Relaxed structures: Pm-3n V3Sb(110) on Immm K2PtS2(001)

3 cells of V3Sb(110) on 4 of K2PtS2(001), with [1-10] along [010]; the film is strained by +1.9% and −1.7% in the plane and −0.1% along its normal. The learned potential PET-MAD placed the film on the substrate, for up to three pairs of terminations. DFT then relaxed up to 6 Å on each side of the interface, with the rest of the substrate held and the rest of the film rigid, and the same atoms of each slab alone.

The interface (40 K, 20 Pt, 40 S, 24 Sb and 72 V atoms), relaxed in r2SCAN+rVV10:
196
Lattice="0 7.0572 0 -14.4405 0 0 0 0 50.4" pbc="T T F"
K -12.634 3.534 6.965
K -9.024 3.534 6.965
K -5.413 3.534 6.965
K -1.803 3.534 6.965
Pt -12.639 0.002 8.483
Pt -9.029 0.002 8.483
Pt -5.419 0.002 8.483
Pt -1.809 0.002 8.483
S -10.834 1.531 8.489
S -7.224 1.531 8.489
S -3.614 1.531 8.489
S -0.004 1.531 8.489
S -10.835 5.529 8.492
S -7.224 5.529 8.492
S -3.614 5.529 8.492
S -0.004 5.529 8.492
K -12.641 3.529 10.377
K -9.031 3.529 10.377
K -5.421 3.529 10.377
K -1.811 3.529 10.377
K -10.829 0 11.372
K -7.219 0 11.372
K -3.609 0 11.372
K 0.001 0 11.372
S -12.636 1.993 13.193
S -9.025 1.993 13.193
S -5.415 1.993 13.193
S -1.805 1.993 13.193
Pt -10.83 3.529 13.193
Pt -7.22 3.529 13.193
Pt -3.61 3.529 13.193
Pt 0 3.529 13.193
S -12.636 5.064 13.193
S -9.025 5.064 13.193
S -5.415 5.064 13.193
S -1.805 5.064 13.193
K -10.83 0 14.983
K -7.22 0 14.983
K -3.61 0 14.983
K 0 0 14.983
K -12.636 3.529 16.055
K -9.025 3.529 16.055
K -5.415 3.529 16.055
K -1.805 3.529 16.055
Pt -12.636 0 17.846
Pt -9.025 0 17.846
Pt -5.415 0 17.846
Pt -1.805 0 17.846
S -10.83 1.536 17.846
S -7.22 1.536 17.846
S -3.61 1.536 17.846
S 0 1.536 17.846
S -10.83 5.522 17.846
S -7.22 5.522 17.846
S -3.61 5.522 17.846
S 0 5.522 17.846
K -12.636 3.529 19.637
K -9.025 3.529 19.637
K -5.415 3.529 19.637
K -1.805 3.529 19.637
K -10.83 0 20.709
K -7.22 0 20.709
K -3.61 0 20.709
K 0 0 20.709
S -12.636 1.993 22.5
S -9.025 1.993 22.5
S -5.415 1.993 22.5
S -1.805 1.993 22.5
Pt -10.83 3.529 22.5
Pt -7.22 3.529 22.5
Pt -3.61 3.529 22.5
Pt 0 3.529 22.5
S -12.636 5.064 22.5
S -9.025 5.064 22.5
S -5.415 5.064 22.5
S -1.805 5.064 22.5
K -14.416 0.012 24.306
K -7.24 0.009 24.308
K -3.61 0.019 24.285
K -10.822 7.039 24.258
K -12.675 3.551 25.25
K -5.444 3.535 25.253
K -1.839 3.509 25.265
K -9.049 3.552 25.258
S -10.886 1.621 26.723
S -3.673 1.648 26.84
S -7.251 1.663 26.804
S -0.034 1.661 26.822
Pt -12.68 0.331 27.627
Pt -9.078 0.327 27.568
Pt -5.457 0.391 27.791
Pt -1.852 0.396 27.785
K -12.563 3.501 28.542
S -14.432 6.135 28.544
S -7.363 6.119 28.532
K -9.145 3.369 28.556
K -5.544 3.612 28.558
K -1.82 3.599 28.586
S -10.84 6.196 28.575
S -3.661 6.17 28.562
V -11.086 0.406 30.618
V -1.551 0.357 30.575
V -6.278 0.457 30.577
V -8.444 5.744 30.609
V -13.814 5.569 30.714
V -3.876 5.549 30.759
V -7.525 3.033 31.647
V -12.389 2.992 31.701
V -10 2.994 31.681
V -5.117 3.02 31.696
V -2.795 3.027 31.682
V -0.302 3.014 31.656
V -13.568 0.357 32.095
V -8.771 0.405 32.061
V -3.956 0.369 32.06
V -11.215 5.663 32.07
V -6.337 5.705 32.073
V -1.544 5.685 32.099
Sb -11.175 1.146 33.244
Sb -6.361 1.173 33.228
Sb -1.545 1.17 33.213
Sb -8.774 4.884 33.199
Sb -13.581 4.855 33.283
Sb -3.958 4.868 33.314
V -13.584 2.186 34.064
V -8.762 2.214 34.052
V -3.949 2.19 34.068
V -11.161 3.831 34.061
V -6.377 3.839 34.063
V -1.549 3.828 34.071
V -9.967 6.541 34.965
V -12.379 6.554 34.973
V -7.566 6.551 34.955
V -5.165 6.567 34.983
V -2.748 6.569 34.982
V -0.348 6.56 34.967
V -11.179 2.185 35.793
V -6.365 2.187 35.787
V -1.549 2.183 35.781
V -13.58 3.857 35.808
V -8.774 3.865 35.772
V -3.959 3.852 35.82
Sb -13.584 1.259 36.656
Sb -8.771 1.259 36.656
Sb -3.957 1.259 36.656
Sb -11.178 4.787 36.657
Sb -6.364 4.787 36.657
Sb -1.55 4.787 36.657
V -11.178 0.356 37.525
V -6.364 0.356 37.525
V -1.55 0.356 37.525
V -13.584 5.691 37.524
V -8.771 5.691 37.524
V -3.957 5.691 37.524
V -12.381 3.022 38.388
V -9.974 3.023 38.387
V -7.568 3.022 38.388
V -5.16 3.023 38.387
V -2.754 3.022 38.388
V -0.347 3.023 38.387
V -13.585 0.345 39.252
V -8.771 0.345 39.252
V -3.958 0.345 39.252
V -11.178 5.704 39.252
V -6.364 5.704 39.252
V -1.551 5.704 39.252
Sb -11.178 1.262 40.09
Sb -6.364 1.262 40.09
Sb -1.551 1.262 40.09
Sb -13.585 4.785 40.086
Sb -8.771 4.785 40.086
Sb -3.958 4.785 40.086
V -13.585 2.208 41.002
V -8.771 2.208 41.002
V -3.958 2.208 41.002
V -11.179 3.842 41.006
V -6.366 3.842 41.006
V -1.552 3.842 41.006
V -12.382 6.55 41.782
V -9.971 6.55 41.782
V -7.569 6.55 41.782
V -5.158 6.55 41.782
V -2.755 6.55 41.782
V -0.344 6.55 41.782
V -11.18 2.137 42.656
V -6.366 2.137 42.656
V -1.552 2.137 42.656
V -13.586 3.917 42.652
V -8.772 3.917 42.652
V -3.959 3.917 42.652
Sb -13.585 1.248 43.572
Sb -8.771 1.248 43.572
Sb -3.958 1.248 43.572
Sb -11.177 4.798 43.577
Sb -6.363 4.798 43.577
Sb -1.55 4.798 43.577

The strained slab of Pm-3n V3Sb(110) alone (24 Sb and 72 V atoms), relaxed in r2SCAN+rVV10:
96
Lattice="0 7.0572 0 -14.4405 0 0 0 0 25.92" pbc="T T F"
V -11.167 0.588 6.522
V -6.375 0.565 6.517
V -1.58 0.587 6.523
V -13.591 5.647 6.524
V -8.771 5.636 6.52
V -3.98 5.637 6.52
V -12.378 3.105 7.4
V -9.988 3.107 7.399
V -7.584 3.106 7.396
V -5.162 3.107 7.395
V -2.757 3.106 7.4
V -0.366 3.104 7.399
V -6.372 5.809 7.847
V -13.593 0.399 7.854
V -8.784 0.401 7.854
V -3.961 0.401 7.855
V -11.192 5.812 7.851
V -1.554 5.811 7.85
Sb -11.185 1.29 9.067
Sb -6.373 1.291 9.055
Sb -1.56 1.29 9.067
Sb -13.593 4.916 9.061
Sb -8.781 4.92 9.061
Sb -3.964 4.92 9.061
V -13.593 2.273 9.86
V -8.776 2.275 9.859
V -3.97 2.274 9.859
V -11.185 3.936 9.857
V -6.372 3.938 9.858
V -1.56 3.936 9.857
V -12.389 6.632 10.759
V -9.982 6.634 10.761
V -7.574 6.636 10.758
V -5.17 6.636 10.757
V -2.763 6.633 10.761
V -0.355 6.632 10.759
V -11.186 2.277 11.593
V -6.373 2.278 11.584
V -1.559 2.277 11.593
V -13.593 3.936 11.59
V -8.78 3.936 11.589
V -3.965 3.936 11.589
Sb -13.593 1.341 12.45
Sb -8.779 1.341 12.45
Sb -3.966 1.341 12.45
Sb -11.186 4.87 12.45
Sb -6.373 4.87 12.45
Sb -1.559 4.87 12.45
V -11.186 0.438 13.318
V -6.372 0.438 13.318
V -1.559 0.438 13.318
V -13.593 5.773 13.318
V -8.779 5.773 13.318
V -3.966 5.773 13.318
V -12.39 3.105 14.181
V -9.982 3.105 14.18
V -7.576 3.105 14.181
V -5.169 3.105 14.18
V -2.763 3.105 14.181
V -0.355 3.105 14.18
V -13.593 0.428 15.046
V -8.78 0.428 15.046
V -3.966 0.428 15.046
V -11.186 5.786 15.045
V -6.373 5.786 15.045
V -1.559 5.786 15.045
Sb -11.186 1.345 15.883
Sb -6.373 1.345 15.883
Sb -1.559 1.345 15.883
Sb -13.594 4.867 15.88
Sb -8.78 4.867 15.88
Sb -3.966 4.867 15.88
V -13.594 2.291 16.796
V -8.78 2.291 16.796
V -3.966 2.291 16.796
V -11.188 3.924 16.8
V -6.374 3.924 16.8
V -1.56 3.924 16.8
V -12.391 6.633 17.575
V -9.98 6.633 17.576
V -7.577 6.633 17.575
V -5.166 6.633 17.576
V -2.764 6.633 17.575
V -0.353 6.633 17.576
V -11.188 2.22 18.45
V -6.375 2.22 18.45
V -1.561 2.22 18.45
V -13.594 3.999 18.445
V -8.781 3.999 18.445
V -3.967 3.999 18.445
Sb -13.593 1.331 19.365
Sb -8.78 1.331 19.365
Sb -3.966 1.331 19.365
Sb -11.185 4.881 19.37
Sb -6.372 4.881 19.37
Sb -1.558 4.881 19.37

The interface (40 K, 20 Pt, 40 S, 24 Sb and 72 V atoms), relaxed in r2SCAN+rVV10:
196
Lattice="0 7.0572 0 -14.4405 0 0 0 0 50.4" pbc="T T F"
K -12.634 3.534 6.566
K -9.024 3.534 6.566
K -5.413 3.534 6.566
K -1.803 3.534 6.566
Pt -12.639 0.002 8.084
Pt -9.029 0.002 8.084
Pt -5.419 0.002 8.084
Pt -1.809 0.002 8.084
S -10.834 1.531 8.089
S -7.224 1.531 8.089
S -3.614 1.531 8.089
S -0.004 1.531 8.089
S -10.835 5.529 8.093
S -7.224 5.529 8.093
S -3.614 5.529 8.093
S -0.004 5.529 8.093
K -12.641 3.529 9.978
K -9.031 3.529 9.978
K -5.421 3.529 9.978
K -1.811 3.529 9.978
K -10.829 0 10.973
K -7.219 0 10.973
K -3.609 0 10.973
K 0.001 0 10.973
S -12.636 1.993 12.793
S -9.025 1.993 12.793
S -5.415 1.993 12.793
S -1.805 1.993 12.793
Pt -10.83 3.529 12.793
Pt -7.22 3.529 12.793
Pt -3.61 3.529 12.793
Pt 0 3.529 12.793
S -12.636 5.064 12.793
S -9.025 5.064 12.793
S -5.415 5.064 12.793
S -1.805 5.064 12.793
K -10.83 0 14.585
K -7.22 0 14.585
K -3.61 0 14.585
K 0 0 14.585
K -12.636 3.529 15.656
K -9.025 3.529 15.656
K -5.415 3.529 15.656
K -1.805 3.529 15.656
Pt -12.636 0 17.447
Pt -9.025 0 17.447
Pt -5.415 0 17.447
Pt -1.805 0 17.447
S -10.83 1.536 17.447
S -7.22 1.536 17.447
S -3.61 1.536 17.447
S 0 1.536 17.447
S -10.83 5.522 17.447
S -7.22 5.522 17.447
S -3.61 5.522 17.447
S 0 5.522 17.447
K -12.636 3.529 19.238
K -9.025 3.529 19.238
K -5.415 3.529 19.238
K -1.805 3.529 19.238
K -10.83 0 20.31
K -7.22 0 20.31
K -3.61 0 20.31
K 0 0 20.31
S -12.636 1.993 22.101
S -9.025 1.993 22.101
S -5.415 1.993 22.101
S -1.805 1.993 22.101
Pt -10.83 3.529 22.101
Pt -7.22 3.529 22.101
Pt -3.61 3.529 22.101
Pt 0 3.529 22.101
S -12.636 5.064 22.101
S -9.025 5.064 22.101
S -5.415 5.064 22.101
S -1.805 5.064 22.101
K -10.83 7.042 23.936
K -7.218 7.044 23.884
K -0.001 7.043 23.886
K -3.61 7.052 23.853
K -5.428 3.548 24.896
K -1.788 3.549 24.899
K -12.619 3.558 24.957
K -9.04 3.558 24.956
S -14.412 1.523 26.631
S -7.246 1.525 26.626
S -3.607 1.544 26.573
Pt -5.416 0.022 26.712
Pt -1.8 0.019 26.713
S -3.609 5.566 26.707
S -10.828 1.485 26.789
S -7.207 5.529 26.777
S -0.008 5.526 26.784
Pt -12.634 7.027 26.775
Pt -9.023 7.027 26.773
S -10.829 5.486 26.893
K -5.309 3.508 28.25
K -1.915 3.511 28.262
K -12.757 3.444 28.466
K -8.893 3.454 28.465
Sb -6.014 0.599 29.967
Sb -1.15 0.608 29.967
Sb -10.805 0.764 29.957
V -6.21 5.073 31.034
V -0.946 5.079 31.03
V -10.822 5.197 30.98
V -13.165 7.042 30.955
V -8.444 7.041 30.957
V -3.58 7.004 30.974
V -7.183 2.341 31.85
V -14.413 2.34 31.85
V -4.761 2.324 31.859
V -2.396 2.327 31.861
V -12.024 2.368 31.879
V -9.571 2.365 31.88
V -13.219 5.062 32.404
V -8.37 5.062 32.405
V -3.577 5.055 32.407
V -10.794 6.738 32.538
V -5.966 6.686 32.564
V -1.188 6.688 32.562
Sb -13.21 0.557 33.55
Sb -5.977 4.131 33.532
Sb -1.174 4.133 33.53
Sb -10.796 4.172 33.509
Sb -3.577 0.546 33.561
Sb -8.383 0.557 33.552
V -3.575 3.189 34.336
V -5.983 1.528 34.368
V -1.169 1.529 34.368
V -10.797 1.551 34.368
V -13.196 3.191 34.353
V -8.397 3.191 34.353
V -14.41 5.88 35.24
V -11.996 5.881 35.244
V -9.596 5.88 35.245
V -7.182 5.879 35.24
V -4.785 5.873 35.242
V -2.367 5.873 35.242
V -13.203 1.486 36.08
V -8.389 1.486 36.08
V -3.576 1.486 36.08
V -10.796 3.208 36.079
V -5.983 3.208 36.079
V -1.169 3.208 36.079
Sb -10.796 0.583 36.947
Sb -5.983 0.583 36.947
Sb -1.169 0.583 36.947
Sb -13.203 4.112 36.947
Sb -8.389 4.112 36.947
Sb -3.576 4.112 36.947
V -10.796 5.015 37.815
V -5.982 5.015 37.815
V -1.169 5.015 37.815
V -13.203 6.737 37.815
V -8.389 6.737 37.815
V -3.576 6.737 37.815
V -14.396 2.339 38.642
V -12.005 2.34 38.642
V -9.583 2.339 38.642
V -7.192 2.34 38.642
V -4.769 2.339 38.642
V -2.378 2.34 38.642
V -13.2 5.042 39.532
V -8.387 5.042 39.532
V -3.573 5.042 39.532
V -10.796 6.725 39.563
V -5.982 6.725 39.563
V -1.169 6.725 39.563
Sb -10.794 4.075 40.338
Sb -5.981 4.075 40.338
Sb -1.167 4.075 40.338
Sb -13.202 0.61 40.362
Sb -8.389 0.61 40.362
Sb -3.575 0.61 40.362
V -13.203 3.165 41.336
V -8.39 3.165 41.336
V -3.576 3.165 41.336
V -10.797 1.512 41.447
V -5.983 1.512 41.447
V -1.17 1.512 41.447
V -14.402 5.859 42.02
V -12 5.858 42.016
V -9.588 5.859 42.02
V -7.186 5.858 42.016
V -4.774 5.859 42.02
V -2.373 5.858 42.016
V -13.213 1.512 42.874
V -8.399 1.512 42.874
V -3.586 1.512 42.874
V -10.792 3.368 42.901
V -5.979 3.368 42.901
V -1.165 3.368 42.901
Sb -13.197 4.158 43.921
Sb -8.384 4.158 43.921
Sb -3.57 4.158 43.921

The strained slab of Pm-3n V3Sb(110) alone (24 Sb and 72 V atoms), relaxed in r2SCAN+rVV10:
96
Lattice="0 7.0572 0 -14.4405 0 0 0 0 28" pbc="T T F"
Sb -10.808 0.738 6.998
Sb -5.995 0.737 6.999
Sb -1.181 0.736 6.999
V -13.214 0.013 8.025
V -8.403 0.013 8.024
V -3.589 0.013 8.026
V -10.818 5.091 8.049
V -6.015 5.09 8.05
V -1.19 5.089 8.051
V -14.391 2.372 8.924
V -12.023 2.375 8.923
V -9.577 2.372 8.924
V -7.209 2.375 8.923
V -4.762 2.372 8.924
V -2.396 2.375 8.924
V -13.204 5.082 9.46
V -8.388 5.081 9.46
V -3.575 5.082 9.461
V -10.799 6.718 9.56
V -5.985 6.717 9.561
V -1.173 6.717 9.561
Sb -13.206 0.57 10.611
Sb -8.392 0.57 10.611
Sb -3.579 0.57 10.612
Sb -10.797 4.172 10.582
Sb -5.983 4.171 10.582
Sb -1.17 4.171 10.583
V -10.8 1.553 11.418
V -5.987 1.553 11.418
V -1.173 1.553 11.418
V -13.205 3.21 11.403
V -8.391 3.209 11.404
V -3.578 3.21 11.403
V -14.412 5.896 12.296
V -11.998 5.896 12.296
V -9.598 5.896 12.296
V -7.185 5.896 12.296
V -4.785 5.896 12.296
V -2.371 5.896 12.296
V -13.205 1.507 13.133
V -8.391 1.507 13.133
V -3.578 1.507 13.133
V -10.798 3.228 13.133
V -5.985 3.228 13.133
V -1.171 3.228 13.133
Sb -10.798 0.603 14
Sb -5.985 0.603 14
Sb -1.171 0.603 14
Sb -13.205 4.132 14.001
Sb -8.391 4.132 14.001
Sb -3.578 4.132 14.001
V -10.798 5.035 14.868
V -5.984 5.035 14.868
V -1.171 5.035 14.868
V -13.205 6.757 14.869
V -8.391 6.757 14.869
V -3.578 6.757 14.869
V -14.399 2.359 15.696
V -12.007 2.36 15.696
V -9.585 2.359 15.696
V -7.194 2.36 15.696
V -4.771 2.359 15.696
V -2.38 2.36 15.696
V -13.202 5.062 16.586
V -8.389 5.062 16.586
V -3.575 5.062 16.586
V -10.798 6.745 16.617
V -5.984 6.745 16.617
V -1.171 6.745 16.617
Sb -13.205 0.63 17.415
Sb -8.391 0.63 17.415
Sb -3.578 0.63 17.415
Sb -10.796 4.095 17.391
Sb -5.983 4.095 17.391
Sb -1.169 4.095 17.391
V -13.205 3.185 18.39
V -8.392 3.185 18.39
V -3.578 3.185 18.39
V -10.799 1.532 18.5
V -5.985 1.532 18.5
V -1.172 1.532 18.5
V -14.404 5.88 19.074
V -12.002 5.878 19.069
V -9.59 5.88 19.074
V -7.189 5.878 19.069
V -4.777 5.88 19.074
V -2.375 5.878 19.069
V -13.215 1.532 19.928
V -8.402 1.532 19.928
V -3.588 1.532 19.928
V -10.794 3.388 19.954
V -5.981 3.388 19.954
V -1.167 3.388 19.954
Sb -13.199 4.178 20.974
Sb -8.386 4.178 20.974
Sb -3.572 4.178 20.974

The interface (40 K, 20 Pt, 40 S, 24 Sb and 72 V atoms), relaxed in r2SCAN+rVV10:
196
Lattice="0 7.0572 0 -14.4405 0 0 0 0 50.4" pbc="T T F"
K -12.634 3.534 6.534
K -9.024 3.534 6.534
K -5.413 3.534 6.534
K -1.803 3.534 6.534
Pt -12.639 0.002 8.052
Pt -9.029 0.002 8.052
Pt -5.419 0.002 8.052
Pt -1.809 0.002 8.052
S -10.834 1.531 8.057
S -7.224 1.531 8.057
S -3.614 1.531 8.057
S -0.004 1.531 8.057
S -10.835 5.529 8.06
S -7.224 5.529 8.06
S -3.614 5.529 8.06
S -0.004 5.529 8.06
K -12.641 3.529 9.946
K -9.031 3.529 9.946
K -5.421 3.529 9.946
K -1.811 3.529 9.946
K -10.829 0 10.941
K -7.219 0 10.941
K -3.609 0 10.941
K 0.001 0 10.941
S -12.636 1.993 12.761
S -9.025 1.993 12.761
S -5.415 1.993 12.761
S -1.805 1.993 12.761
Pt -10.83 3.529 12.761
Pt -7.22 3.529 12.761
Pt -3.61 3.529 12.761
Pt 0 3.529 12.761
S -12.636 5.064 12.761
S -9.025 5.064 12.761
S -5.415 5.064 12.761
S -1.805 5.064 12.761
K -10.83 0 14.552
K -7.22 0 14.552
K -3.61 0 14.552
K 0 0 14.552
K -12.636 3.529 15.624
K -9.025 3.529 15.624
K -5.415 3.529 15.624
K -1.805 3.529 15.624
Pt -12.636 0 17.415
Pt -9.025 0 17.415
Pt -5.415 0 17.415
Pt -1.805 0 17.415
S -10.83 1.536 17.415
S -7.22 1.536 17.415
S -3.61 1.536 17.415
S 0 1.536 17.415
S -10.83 5.522 17.415
S -7.22 5.522 17.415
S -3.61 5.522 17.415
S 0 5.522 17.415
K -12.636 3.529 19.206
K -9.025 3.529 19.206
K -5.415 3.529 19.206
K -1.805 3.529 19.206
K -10.83 0 20.277
K -7.22 0 20.277
K -3.61 0 20.277
K 0 0 20.277
S -12.636 1.993 22.068
S -9.025 1.993 22.068
S -5.415 1.993 22.068
S -1.805 1.993 22.068
Pt -10.83 3.529 22.068
Pt -7.22 3.529 22.068
Pt -3.61 3.529 22.068
Pt 0 3.529 22.068
S -12.636 5.064 22.068
S -9.025 5.064 22.068
S -5.415 5.064 22.068
S -1.805 5.064 22.068
K -10.829 0.002 23.864
K 0.001 0.008 23.868
K -7.219 7.044 23.866
K -3.609 7.049 23.863
K -12.633 3.515 24.927
K -9.021 3.53 24.91
K -5.412 3.537 24.927
K -1.801 3.523 24.91
S -14.432 1.52 26.745
S -10.833 1.514 26.72
S -7.218 1.499 26.683
S -3.597 1.504 26.688
S -14.438 5.546 26.689
S -10.818 5.541 26.694
S -7.211 5.526 26.747
S -3.612 5.53 26.724
Pt -5.409 7.047 26.721
Pt -12.63 7.055 26.724
Pt -9.02 7.05 26.724
Pt -1.8 7.052 26.725
K -9.018 3.439 28.383
K -1.801 3.598 28.385
K -5.399 3.249 28.475
K -12.618 3.78 28.473
Sb -12.345 1.676 31.081
Sb -7.53 1.71 31.052
Sb -2.744 1.697 31.063
Sb -9.964 5.323 31.064
Sb -5.123 5.346 31.083
Sb -0.309 5.311 31.053
V -9.932 0.962 31.985
V -5.138 0.972 31.994
V -0.327 0.96 31.978
V -12.358 6.051 31.994
V -7.547 6.062 31.978
V -2.71 6.059 31.985
V -13.552 3.506 32.862
V -11.149 3.507 32.864
V -8.742 3.512 32.859
V -6.332 3.514 32.862
V -3.929 3.513 32.864
V -1.522 3.508 32.859
V -7.535 0.788 33.633
V -2.727 0.787 33.642
V -9.947 6.233 33.642
V -0.315 6.233 33.634
V -12.349 0.784 33.657
V -5.129 6.236 33.657
Sb -9.941 1.742 34.563
Sb -5.131 1.746 34.568
Sb -0.318 1.739 34.561
Sb -12.351 5.274 34.568
Sb -7.538 5.281 34.561
Sb -2.721 5.279 34.563
V -12.351 2.666 35.373
V -7.538 2.672 35.375
V -2.722 2.67 35.374
V -0.318 4.348 35.375
V -9.942 4.35 35.374
V -5.131 4.354 35.373
V -13.554 7.038 36.259
V -11.147 7.038 36.258
V -8.74 7.039 36.26
V -6.334 7.039 36.259
V -3.926 7.039 36.258
V -1.52 7.039 36.26
V -9.944 2.649 37.117
V -5.13 2.649 37.117
V -0.317 2.649 37.117
V -12.35 4.371 37.117
V -7.537 4.371 37.117
V -2.723 4.371 37.117
Sb -12.35 1.746 37.984
Sb -7.537 1.746 37.984
Sb -2.723 1.746 37.984
Sb -9.944 5.274 37.985
Sb -5.13 5.274 37.985
Sb -0.317 5.274 37.985
V -9.944 0.842 38.852
V -5.13 0.842 38.852
V -0.317 0.842 38.852
V -12.35 6.178 38.852
V -7.537 6.178 38.852
V -2.723 6.178 38.852
V -13.551 3.51 39.664
V -11.146 3.509 39.664
V -8.738 3.51 39.664
V -6.333 3.509 39.664
V -3.924 3.51 39.664
V -1.519 3.509 39.664
V -12.35 0.82 40.599
V -7.537 0.82 40.599
V -2.723 0.82 40.599
V -9.941 6.199 40.601
V -5.128 6.199 40.601
V -0.314 6.199 40.601
Sb -9.944 1.794 41.373
Sb -5.13 1.794 41.373
Sb -0.317 1.794 41.373
Sb -12.348 5.225 41.377
Sb -7.535 5.225 41.377
Sb -2.721 5.225 41.377
V -12.353 2.675 42.482
V -7.54 2.675 42.482
V -2.726 2.675 42.482
V -9.944 4.342 42.487
V -5.13 4.342 42.487
V -0.316 4.342 42.487
V -13.568 7.03 43.023
V -11.139 7.038 43.026
V -8.754 7.03 43.023
V -6.326 7.038 43.026
V -3.941 7.03 43.023
V -1.512 7.038 43.026
V -9.945 2.592 43.897
V -5.132 2.592 43.897
V -0.318 2.592 43.897
V -12.345 4.403 43.896
V -7.531 4.403 43.896
V -2.718 4.403 43.896

The strained slab of Pm-3n V3Sb(110) alone (24 Sb and 72 V atoms), relaxed in r2SCAN+rVV10:
96
Lattice="0 7.0572 0 -14.4405 0 0 0 0 25.92" pbc="T T F"
Sb -12.347 1.73 6.541
Sb -7.534 1.73 6.541
Sb -2.72 1.731 6.541
Sb -9.94 5.289 6.542
Sb -5.127 5.29 6.542
Sb -0.313 5.29 6.542
V -9.941 0.964 7.448
V -5.127 0.965 7.448
V -0.314 0.965 7.448
V -12.347 6.056 7.447
V -7.533 6.056 7.447
V -2.72 6.057 7.447
V -13.551 3.509 8.348
V -11.144 3.51 8.348
V -8.738 3.509 8.348
V -6.331 3.51 8.348
V -3.924 3.509 8.348
V -1.517 3.51 8.348
V -12.348 0.784 9.118
V -7.535 0.784 9.118
V -2.721 0.784 9.118
V -9.941 6.235 9.119
V -5.128 6.235 9.119
V -0.314 6.235 9.119
Sb -9.941 1.738 10.039
Sb -5.128 1.738 10.039
Sb -0.314 1.738 10.039
Sb -12.348 5.281 10.039
Sb -7.535 5.281 10.038
Sb -2.721 5.281 10.038
V -12.348 2.671 10.848
V -7.534 2.671 10.848
V -2.721 2.671 10.848
V -9.941 4.348 10.847
V -5.128 4.348 10.847
V -0.314 4.348 10.847
V -13.551 7.038 11.736
V -11.145 7.038 11.736
V -8.738 7.038 11.736
V -6.331 7.038 11.736
V -3.924 7.038 11.736
V -1.518 7.038 11.736
V -9.941 2.649 12.593
V -5.128 2.649 12.593
V -0.314 2.649 12.593
V -12.348 4.37 12.593
V -7.535 4.37 12.593
V -2.721 4.37 12.593
Sb -12.348 1.745 13.46
Sb -7.535 1.745 13.46
Sb -2.721 1.745 13.46
Sb -9.941 5.274 13.461
Sb -5.128 5.274 13.461
Sb -0.314 5.274 13.461
V -9.941 0.842 14.329
V -5.128 0.842 14.329
V -0.314 0.842 14.329
V -12.348 6.177 14.328
V -7.535 6.177 14.328
V -2.721 6.177 14.328
V -13.549 3.51 15.141
V -11.144 3.509 15.141
V -8.736 3.51 15.141
V -6.331 3.509 15.141
V -3.922 3.51 15.141
V -1.517 3.509 15.141
V -12.348 0.82 16.076
V -7.535 0.82 16.076
V -2.721 0.82 16.076
V -9.939 6.198 16.078
V -5.126 6.198 16.078
V -0.312 6.198 16.078
Sb -9.941 1.794 16.849
Sb -5.128 1.794 16.849
Sb -0.314 1.794 16.849
Sb -12.346 5.224 16.853
Sb -7.532 5.224 16.853
Sb -2.719 5.224 16.853
V -12.351 2.675 17.959
V -7.537 2.675 17.959
V -2.724 2.675 17.959
V -9.941 4.342 17.963
V -5.128 4.342 17.963
V -0.314 4.342 17.963
V -13.566 7.03 18.499
V -11.137 7.037 18.503
V -8.752 7.03 18.499
V -6.324 7.037 18.503
V -3.939 7.03 18.499
V -1.51 7.037 18.503
V -9.943 2.592 19.373
V -5.13 2.592 19.373
V -0.316 2.592 19.373
V -12.343 4.402 19.373
V -7.529 4.402 19.373
V -2.716 4.402 19.373
